Relaxed surfaces of Sr7Sn10As12 (P2/m)

Miller indices refer to the conventional cell with roughly a = 7.3 Å, b = 4.2 Å, c = 26.0 Å, beta = 95.4°. A slab's termination, or an adsorbate's site, needn't be the most stable one. Unless it was free, the lattice is the bulk crystal's, which may come from another functional.

A (001) slab (12 As, 10 Sn and 7 Sr atoms), relaxed in r2SCAN+rVV10 with the first 17 atoms held:
29
Lattice="4.2481 0 0 0 7.3428 0 0 0 39.2189" pbc="T T F"
As 2.124 3.586 12.98
As 0 7.261 12.98
Sn 0 2.364 14.337
Sn 2.124 6.035 14.327
Sn 2.124 1.126 16.58
Sn 0 4.834 16.559
As 2.124 3.597 17.889
As 0 7.259 17.943
Sr 0 2.41 19.837
Sr 2.124 5.986 19.945
As 2.124 1.259 21.856
As 0 4.732 21.903
Sn 0 7.168 22.658
Sr 2.124 3.671 24.039
Sn 0 0.175 25.42
As 0 2.611 26.175
As 2.124 6.084 26.222
Sn 2.124 3.585 7.653
Sn 0 7.255 7.654
As 0 2.361 9.051
As 2.124 6.033 9.053
Sr 2.124 1.14 11.013
Sr 0 4.809 11.014
Sr 2.124 1.359 28.144
Sr 0 4.93 28.255
As 0 0.084 30.12
As 2.124 3.747 30.202
Sn 2.124 6.231 31.543
Sn 0 2.495 31.572

A (101) slab (24 As, 20 Sn and 14 Sr atoms), relaxed in r2SCAN+rVV10 with the first 23 atoms held:
58
Lattice="4.2481 0 0 0 27.7602 0 0 0 29.5897" pbc="T T F"
Sr 0 22.984 12.255
Sn 0 1.235 12.417
As 2.124 11.616 12.591
As 2.124 25.276 12.635
Sr 0 13.88 13.059
As 2.124 2.484 13.484
As 2.124 16.144 13.528
Sn 0 26.525 13.702
Sr 0 4.776 13.864
Sn 0 17.841 14.204
As 2.124 7.015 14.303
Sn 2.124 20.373 14.588
Sn 0 8.692 15.002
As 0 22.071 15.251
Sn 2.124 11.201 15.355
Sr 2.124 24.39 15.751
As 0 12.89 16.038
As 0 26.662 16.249
Sr 2.124 1.272 16.503
Sr 2.124 15.152 16.503
As 0 3.643 16.758
As 0 17.415 16.969
Sr 2.124 5.914 17.255
Sn 2.124 17.837 8.119
As 0 19.546 8.512
Sr 2.124 21.933 8.832
Sn 2.124 8.605 8.887
As 0 10.336 9.24
As 0 24.087 9.329
Sr 2.124 12.597 9.638
Sr 2.124 26.364 9.716
As 0 1.079 9.854
As 0 14.804 10.089
Sr 2.124 3.311 10.34
Sn 2.124 16.38 10.774
As 0 5.613 10.869
Sn 0 19.092 11.188
Sn 2.124 7.176 11.54
Sn 0 9.93 11.944
As 2.124 20.741 11.86
Sn 2.124 19.094 17.62
As 0 8.245 17.704
Sn 0 21.818 17.988
Sn 2.124 9.921 18.359
As 2.124 23.348 18.726
Sn 0 12.66 18.781
Sr 0 25.603 19.116
Sn 0 3.709 19.365
As 2.124 14.226 19.478
As 2.124 0.085 19.592
Sr 0 16.447 19.922
As 2.124 5.103 20.305
As 2.124 18.695 20.329
Sr 0 7.328 20.666
Sn 0 20.432 20.663
Sn 0 1.19 20.84
As 2.124 9.564 21.079
Sn 0 11.282 21.453

A (103) slab (24 As, 20 Sn and 14 Sr atoms), relaxed in r2SCAN+rVV10 with the first 23 atoms held:
58
Lattice="4.2481 0 0 0 35.621 0 0 0 26.0424" pbc="T T F"
As 2.124 32.55 10.932
Sn 0 34.367 10.928
Sn 2.124 14.369 11.397
As 0 16.191 11.351
Sn 0 26.491 11.428
Sr 0 30.316 11.393
As 2.124 28.055 11.929
Sn 0 11.885 12.022
As 2.124 10.059 12.055
Sr 0 7.79 12.498
As 2.124 5.52 12.942
Sn 0 3.694 12.975
As 2.124 23.146 13.068
Sn 2.124 1.211 13.6
Sr 0 20.884 13.604
Sn 0 24.71 13.568
As 0 35.01 13.646
Sn 0 16.833 14.069
As 2.124 18.65 14.065
Sr 2.124 32.677 14.081
As 0 30.391 14.5
As 0 12.561 14.737
Sn 2.124 14.383 14.713
As 2.124 18.122 7.776
Sn 0 19.886 7.864
Sr 0 16.003 8.193
Sn 2.124 31.63 8.213
As 0 29.904 8.351
As 2.124 13.709 8.733
Sr 2.124 27.629 8.682
Sn 0 11.989 9.034
As 0 25.359 9.115
Sn 2.124 9.225 9.334
As 0 7.485 9.409
Sr 2.124 5.329 9.804
Sr 2.124 23.078 9.906
As 0 3.05 10.331
As 0 20.794 10.418
Sn 2.124 1.312 10.575
Sr 2.124 18.624 10.814
Sr 2.124 28.118 15.073
Sr 2.124 10.258 15.222
As 0 8.033 15.609
Sn 2.124 6.25 15.655
As 0 25.825 15.893
Sn 0 3.625 15.991
As 2.124 1.895 16.245
Sr 2.124 23.594 16.303
As 0 21.265 16.685
Sn 2.124 19.561 16.754
Sr 0 35.204 16.785
Sn 0 31.314 17.033
Sn 0 16.77 17.056
As 2.124 33.065 17.155
As 2.124 15.035 17.373
Sr 0 12.732 17.897
As 2.124 10.592 18.271
Sn 0 8.825 18.384

A (201) slab (36 As, 30 Sn and 21 Sr atoms), relaxed in r2SCAN+rVV10 with the first 34 atoms held:
87
Lattice="4.2481 0 0 0 53.4217 0 0 0 25.9958" pbc="T T F"
Sn 2.124 16.717 11.137
Sn 0 43.438 11.135
Sr 2.124 26.711 11.279
Sn 0 9.984 11.423
Sn 2.124 36.705 11.421
Sn 0 19.16 11.811
As 0 29.029 11.837
Sn 2.124 45.9 11.842
Sn 0 52.114 11.757
As 2.124 2.408 12.02
As 2.124 11.579 12.312
As 0 38.292 12.316
Sr 2.124 31.217 12.623
Sr 0 4.633 12.693
As 2.124 20.732 12.721
As 0 47.498 12.719
Sr 0 13.764 13.069
Sr 2.124 40.475 13.069
As 2.124 6.796 13.416
Sr 0 22.896 13.445
As 0 33.452 13.419
Sr 2.124 49.733 13.514
As 2.124 15.949 13.825
As 0 42.658 13.822
As 2.124 25.12 14.117
Sn 0 8.369 14.326
Sn 2.124 35.051 14.295
As 0 51.921 14.3
Sn 0 28.836 14.381
Sn 0 17.544 14.715
Sn 2.124 44.245 14.717
Sr 2.124 0.818 14.858
Sn 2.124 10.812 15
Sn 0 37.513 15.002
As 0 1.756 8.17
Sn 0 26.136 8.221
Sn 2.124 9.129 8.251
As 2.124 27.83 8.344
Sn 0 35.795 8.27
Sr 2.124 53.127 8.388
Sn 2.124 18.41 8.615
Sn 0 44.935 8.564
As 0 10.799 8.828
As 2.124 37.497 8.822
Sr 2.124 3.909 9.051
Sr 0 30.15 9.082
As 0 20.055 9.243
As 2.124 46.596 9.151
Sr 2.124 13.048 9.545
Sr 0 39.724 9.551
As 2.124 32.457 9.713
As 0 5.928 9.842
Sr 2.124 22.355 9.827
Sr 0 48.639 9.937
As 0 15.208 10.233
As 2.124 41.931 10.234
As 0 24.544 10.388
As 2.124 50.915 10.491
Sn 2.124 7.385 10.749
Sn 0 33.893 10.656
Sn 0 1.397 10.79
Sn 2.124 20.166 15.403
Sn 0 26.21 15.417
As 0 2.98 15.549
Sn 0 47.082 15.531
As 2.124 30.002 15.562
As 0 12.309 15.899
As 2.124 39.038 15.892
Sr 0 32.131 16.234
Sr 2.124 5.093 16.297
As 0 21.597 16.278
As 2.124 48.556 16.394
Sr 2.124 14.481 16.592
Sr 0 41.187 16.595
As 0 7.43 16.867
As 2.124 34.301 16.934
Sr 2.124 23.737 17.106
Sr 0 50.9 17.155
As 0 16.709 17.302
As 2.124 43.452 17.307
Sn 2.124 9.075 17.503
Sn 0 35.937 17.559
As 2.124 53.135 17.723
Sn 0 1.489 17.933
Sn 2.124 18.388 17.869
As 0 25.886 17.925
Sn 0 45.138 17.881

A (203) slab (48 As, 40 Sn and 28 Sr atoms), relaxed in r2SCAN+rVV10 with the first 41 atoms held:
116
Lattice="4.2481 0 0 0 58.4722 0 0 0 28.4247" pbc="T T F"
As 0 23.513 11.901
Sr 2.124 25.898 11.875
As 2.124 57.65 12.004
Sr 0 1.5 12.112
Sr 2.124 30.596 12.075
As 2.124 3.774 12.283
As 0 32.958 12.299
Sn 0 53.983 12.658
Sn 0 5.522 12.78
Sn 2.124 8.055 12.836
Sn 2.124 34.722 12.757
Sn 0 37.282 12.84
As 0 9.813 13.315
As 2.124 39.047 13.311
Sr 2.124 12.114 13.51
Sr 0 41.35 13.51
As 0 14.416 13.706
As 2.124 43.654 13.709
Sn 2.124 16.173 14.185
Sn 0 18.707 14.24
Sn 0 45.419 14.18
Sn 2.124 47.979 14.263
Sn 0 28.718 14.362
As 2.124 20.454 14.737
As 0 49.743 14.721
Sr 0 22.729 14.909
Sr 2.124 52.105 14.945
As 2.124 25.05 15.016
As 0 0.715 15.119
Sr 2.124 56.803 15.145
As 0 54.418 15.171
Sr 2.124 3.029 15.345
As 2.124 30.083 15.274
Sr 0 32.405 15.382
As 0 5.391 15.569
As 2.124 34.68 15.553
Sn 0 26.416 15.928
Sn 2.124 7.155 16.027
Sn 0 9.715 16.11
Sn 0 36.427 16.05
Sn 2.124 38.961 16.106
Sn 0 25.484 7.523
Sn 0 15.389 8.126
Sn 2.124 44.684 8.123
As 2.124 17.134 8.311
As 0 46.424 8.316
Sr 2.124 48.836 8.307
Sr 0 19.416 8.458
As 2.124 21.663 8.546
As 0 51.038 8.509
As 0 55.814 8.537
As 2.124 26.715 8.665
Sr 2.124 53.327 8.702
Sr 2.124 58.087 8.772
Sr 0 28.986 8.869
As 0 1.961 9.041
As 2.124 31.286 9.009
Sn 0 23.171 9.306
Sn 2.124 3.624 9.42
Sn 0 32.918 9.472
Sn 0 6.39 9.914
Sn 2.124 35.651 9.909
As 2.124 8.154 10.093
As 0 37.41 10.102
Sr 0 10.481 10.235
Sr 2.124 39.738 10.23
As 2.124 12.683 10.451
As 0 41.926 10.455
Sn 0 14.342 10.955
Sn 2.124 43.589 10.951
Sn 0 46.335 11.033
Sn 2.124 17.118 11.059
Sn 0 56.265 11.058
As 0 18.858 11.507
As 2.124 48.051 11.499
Sr 0 50.353 11.519
Sr 2.124 21.271 11.663
As 0 28.285 11.841
As 2.124 52.621 11.778
As 2.124 11.403 16.629
As 0 40.646 16.617
Sr 0 13.737 16.806
Sr 2.124 42.975 16.797
As 2.124 16.043 16.927
As 0 45.268 16.931
Sn 0 17.808 17.399
Sn 2.124 47.025 17.402
Sn 2.124 20.629 17.495
Sn 0 49.812 17.462
Sn 0 1.047 17.709
As 0 22.256 17.984
As 2.124 51.414 18.026
Sr 0 53.71 18.146
Sr 2.124 24.608 18.243
Sr 2.124 29.35 18.303
As 2.124 55.994 18.348
As 0 31.65 18.414
As 2.124 2.574 18.459
As 0 26.881 18.456
Sr 0 4.76 18.632
Sr 2.124 33.77 18.73
As 2.124 7.069 18.776
As 0 36.24 18.766
Sn 2.124 37.977 18.94
Sn 0 8.813 18.958
Sn 2.124 11.541 19.499
Sn 0 40.742 19.466
Sn 0 57.217 19.504
As 2.124 42.43 19.843
As 0 13.232 19.851
Sr 2.124 15.473 20.002
Sr 0 44.683 20.003
As 0 17.75 20.132
As 2.124 46.957 20.135
Sn 2.124 19.51 20.279
Sn 0 48.723 20.261

A (11-2) slab (36 As, 30 Sn and 21 Sr atoms), relaxed in r2SCAN+rVV10 with the first 33 atoms held:
87
Lattice="8.4831 0 0 2.2572 26.7711 0 0 0 25.9588" pbc="T T F"
Sn 0.151 1.364 11.041
Sn 2.189 16.746 11.106
Sn 6.43 16.756 11.103
Sr 4.242 0 11.277
Sn 8.551 10.025 11.448
Sn 4.31 10.015 11.45
Sn 10.589 25.407 11.512
Sn 4.296 19.22 11.768
Sn 8.569 19.204 11.791
As 6.33 2.404 11.945
As 2.26 2.381 12.053
As 2.188 11.62 12.328
As 6.427 11.62 12.326
Sr 4.27 4.66 12.704
As 2.185 20.832 12.651
As 6.434 20.781 12.668
Sr 8.594 4.567 12.776
Sr 4.306 13.812 13.065
Sr 8.548 13.812 13.065
Sr 4.343 22.964 13.426
Sr 8.502 23.058 13.354
As 2.179 6.844 13.462
As 6.428 6.792 13.479
As 2.186 16.004 13.804
As 6.425 16.005 13.802
As 6.353 25.244 14.077
As 2.283 25.221 14.185
Sn 8.527 8.421 14.339
Sn 4.317 8.404 14.362
Sn 6.507 2.217 14.618
Sn 4.303 17.609 14.68
Sn 8.545 17.6 14.682
Sr 2.114 0.853 14.853
Sr 8.848 26.207 7.959
Sn 4.467 26.49 7.977
Sn 2.188 9.139 8.29
Sn 6.432 9.127 8.307
As 4.309 1.292 8.36
As 0.159 1.569 8.41
Sn 2.171 18.35 8.56
Sn 6.437 18.335 8.551
As 8.55 10.827 8.85
As 4.311 10.824 8.851
Sr 6.386 3.655 9.121
As 4.315 19.99 9.138
Sr 2.327 3.56 9.168
As 8.533 20.008 9.167
Sr 2.189 13.059 9.55
Sr 6.429 13.061 9.549
Sr 2.206 22.173 9.809
As 8.559 5.807 9.853
As 4.328 5.874 9.862
Sr 6.385 22.177 9.894
As 4.309 15.245 10.221
As 8.551 15.243 10.222
As 4.285 24.528 10.325
As 8.506 24.334 10.363
Sn 2.166 7.303 10.718
Sn 6.47 7.299 10.747
Sn 2.19 11.094 15.034
Sn 6.423 11.094 15.035
Sn 8.51 26.259 15.055
Sn 2.183 20.361 15.387
Sn 6.468 20.376 15.419
As 8.565 3.312 15.667
As 4.291 3.015 15.907
As 8.547 12.549 15.946
As 4.307 12.555 15.945
Sr 2.128 5.43 16.282
As 4.307 21.798 16.298
As 8.592 21.863 16.264
Sr 6.452 5.417 16.386
Sr 2.186 14.699 16.618
Sr 6.428 14.7 16.616
As 4.284 7.636 16.972
As 8.547 7.683 16.962
Sr 6.411 24.04 16.983
Sr 2.29 24.05 17.048
As 4.308 16.915 17.308
As 8.55 16.911 17.309
Sn 6.405 9.337 17.518
Sn 2.186 9.354 17.52
Sn 4.271 0.875 17.657
As 8.656 26.172 17.688
Sn 2.188 18.605 17.847
As 4.403 26.382 17.772
Sn 6.431 18.599 17.863

A (203) slab (48 As, 40 Sn and 28 Sr atoms), relaxed in r2SCAN+rVV10 with the first 55 atoms held:
116
Lattice="4.2481 0 0 0 58.4722 0 0 0 30.2674" pbc="T T F"
As 2.124 30.083 11.981
Sr 2.124 3.029 12.052
Sr 0 32.405 12.089
As 0 5.391 12.276
As 2.124 34.68 12.26
Sn 0 26.416 12.636
Sn 2.124 7.155 12.734
Sn 0 9.715 12.817
Sn 0 36.427 12.757
Sn 2.124 38.961 12.813
As 2.124 11.48 13.289
As 0 40.718 13.292
Sr 0 13.783 13.487
Sr 2.124 43.02 13.487
As 2.124 16.087 13.686
As 0 45.321 13.683
Sn 0 17.852 14.157
Sn 2.124 20.412 14.24
Sn 2.124 47.078 14.162
Sn 0 49.612 14.217
Sn 0 1.151 14.339
As 0 22.176 14.698
As 2.124 51.359 14.714
Sr 2.124 24.538 14.922
Sr 0 53.634 14.886
As 2.124 55.956 14.994
As 0 26.852 15.149
Sr 2.124 29.236 15.122
As 0 31.621 15.096
As 2.124 2.516 15.251
Sr 2.124 33.934 15.322
Sr 0 4.838 15.359
As 2.124 7.113 15.53
As 0 36.296 15.546
Sn 0 57.321 15.906
Sn 0 8.86 16.027
Sn 2.124 38.061 16.004
Sn 2.124 11.394 16.083
Sn 0 40.621 16.087
As 0 13.151 16.562
As 2.124 42.385 16.559
Sr 2.124 15.453 16.757
Sr 0 44.689 16.757
As 0 17.754 16.953
As 2.124 46.992 16.956
Sn 2.124 19.511 17.432
Sn 0 48.757 17.427
Sn 0 22.045 17.487
Sn 2.124 51.317 17.51
Sn 0 32.056 17.609
As 2.124 23.793 17.984
As 0 53.081 17.968
Sr 0 26.067 18.156
Sr 2.124 55.443 18.192
As 2.124 28.389 18.264
Sn 2.124 17.132 8.123
As 0 18.875 8.298
Sr 2.124 21.275 8.301
As 0 23.478 8.497
As 0 28.248 8.514
Sr 2.124 25.766 8.684
Sr 2.124 30.52 8.75
As 0 32.862 9.018
Sn 2.124 34.526 9.389
Sn 2.124 8.103 9.883
Sn 0 37.286 9.897
As 0 9.852 10.079
As 2.124 39.05 10.072
Sr 2.124 12.14 10.237
Sr 0 41.381 10.209
As 0 14.371 10.431
As 2.124 43.562 10.443
Sn 0 45.268 10.832
Sn 2.124 16.015 10.932
Sn 0 18.766 11.011
Sn 0 28.695 11.035
Sn 2.124 48.058 11.317
As 2.124 20.48 11.485
Sr 0 22.782 11.509
As 0 49.794 11.501
Sr 2.124 52.279 11.544
As 0 0.723 11.809
As 2.124 25.054 11.753
As 0 54.404 11.855
Sr 2.124 56.711 11.967
As 2.124 33.529 18.433
As 0 57.764 18.427
Sr 2.124 1.7 18.479
As 0 4.066 18.459
Sr 2.124 6.313 18.631
Sr 0 35.723 18.603
As 0 8.72 18.759
As 2.124 38.013 18.759
Sn 0 39.755 18.953
Sn 2.124 10.46 19.213
Sn 0 13.23 19.304
Sn 0 29.677 19.326
Sn 2.124 42.468 19.422
As 2.124 14.866 19.816
As 0 44.161 19.807
Sr 0 17.109 20.003
Sr 2.124 46.343 20.033
As 2.124 19.388 20.172
As 0 48.655 20.169
Sn 0 21.142 20.35
Sn 2.124 50.414 20.359
Sn 0 53.133 20.805
Sn 0 4.429 21.042
As 2.124 54.766 21.259
Sr 0 57.068 21.402
As 2.124 0.864 21.66
As 2.124 5.94 21.772
Sr 0 8.185 21.818
As 2.124 10.447 21.955
Sn 0 12.196 22.119
Sn 0 2.092 22.806

A (102) slab (24 As, 20 Sn and 14 Sr atoms), relaxed in r2SCAN+rVV10 with the first 28 atoms held:
58
Lattice="4.2481 0 0 0 31.0777 0 0 0 25.8501" pbc="T T F"
Sr 0 4.836 10.824
As 2.124 7.116 10.755
Sn 2.124 11.432 10.854
As 2.124 2.516 10.961
As 0 17.848 11.05
Sn 0 8.906 11.065
As 0 13.23 11.145
Sr 2.124 15.539 11.097
Sn 0 22.171 11.13
As 2.124 28.562 11.234
Sn 2.124 19.646 11.341
As 2.124 23.962 11.44
Sr 0 26.242 11.371
Sn 0 30.016 11.998
As 0 4.372 13.897
Sr 2.124 6.697 13.878
As 0 9.07 13.853
Sn 0 13.427 13.935
Sn 2.124 10.872 14.122
As 2.124 19.855 14.129
Sr 2.124 2.004 14.174
As 2.124 15.231 14.219
Sr 0 17.543 14.174
Sn 2.124 24.213 14.225
Sn 0 21.659 14.412
As 0 26.016 14.495
Sr 2.124 28.388 14.469
As 0 30.713 14.451
As 0 0.323 7.703
Sr 2.124 2.61 7.703
As 0 4.968 7.721
Sn 2.124 6.663 7.919
Sr 0 13.561 8.011
As 2.124 15.755 8.013
Sn 0 9.458 8.131
As 2.124 11.23 8.118
Sr 2.124 28.952 8.141
Sn 0 17.492 8.221
Sr 2.124 24.518 8.195
As 0 26.661 8.273
Sn 2.124 20.31 8.409
As 0 22.055 8.409
Sn 0 1.037 10.166
Sn 0 4.975 16.438
As 2.124 11.085 16.865
Sn 0 12.837 16.874
As 2.124 6.579 17.018
Sr 0 8.767 16.966
Sn 2.124 15.608 17.057
As 0 21.845 17.15
Sn 2.124 23.615 17.151
As 0 17.335 17.261
Sr 2.124 19.529 17.257
Sn 0 26.373 17.311
As 2.124 1.556 17.448
Sr 0 30.354 17.483
As 2.124 28.047 17.589
Sn 0 2.892 18.486

A (103) slab (24 As, 20 Sn and 14 Sr atoms), relaxed in r2SCAN+rVV10 with the first 26 atoms held:
58
Lattice="4.2481 0 0 0 35.621 0 0 0 28.1872" pbc="T T F"
Sr 0 12.8 11.966
Sn 0 8.705 12.442
As 2.124 10.531 12.41
As 2.124 28.156 12.535
Sn 0 29.72 13.036
As 0 4.399 13.113
Sn 2.124 6.221 13.068
Sr 0 25.895 13.071
Sr 2.124 2.067 13.548
Sn 0 21.844 13.536
As 2.124 23.661 13.533
As 0 35.401 13.968
As 0 17.572 14.204
Sn 2.124 19.393 14.181
Sr 2.124 15.305 14.65
Sr 2.124 33.116 14.65
Sn 2.124 11.218 15.119
As 0 13.039 15.096
As 0 30.831 15.332
As 2.124 6.95 15.767
Sn 0 8.767 15.764
Sr 2.124 28.544 15.752
Sr 0 4.716 16.229
Sn 2.124 24.39 16.232
As 0 26.212 16.187
Sn 0 0.891 16.264
Sn 2.124 0.94 7.733
As 0 34.842 7.82
Sr 2.124 32.549 8.12
As 0 30.267 8.517
Sr 2.124 27.962 9.411
As 0 25.744 9.955
Sr 2.124 23.624 10.235
As 2.124 1.89 10.421
Sn 0 3.71 10.373
Sn 0 31.385 10.814
As 0 21.253 10.876
Sr 0 35.247 10.873
Sn 2.124 19.533 11.185
As 2.124 32.949 11.334
As 2.124 15.026 11.544
Sn 0 16.748 11.501
As 2.124 2.498 16.684
As 2.124 20.044 16.82
Sn 0 21.838 16.846
Sr 0 17.688 17.374
Sn 0 13.658 17.828
As 2.124 15.476 17.762
As 2.124 33.207 17.952
Sr 0 30.964 18.389
Sn 0 34.737 18.602
Sn 0 27.014 18.891
As 2.124 28.717 18.888
Sn 2.124 24.225 19.213
As 0 22.485 19.505
Sr 2.124 20.181 20.014
As 0 18.06 20.405
Sn 2.124 16.286 20.513
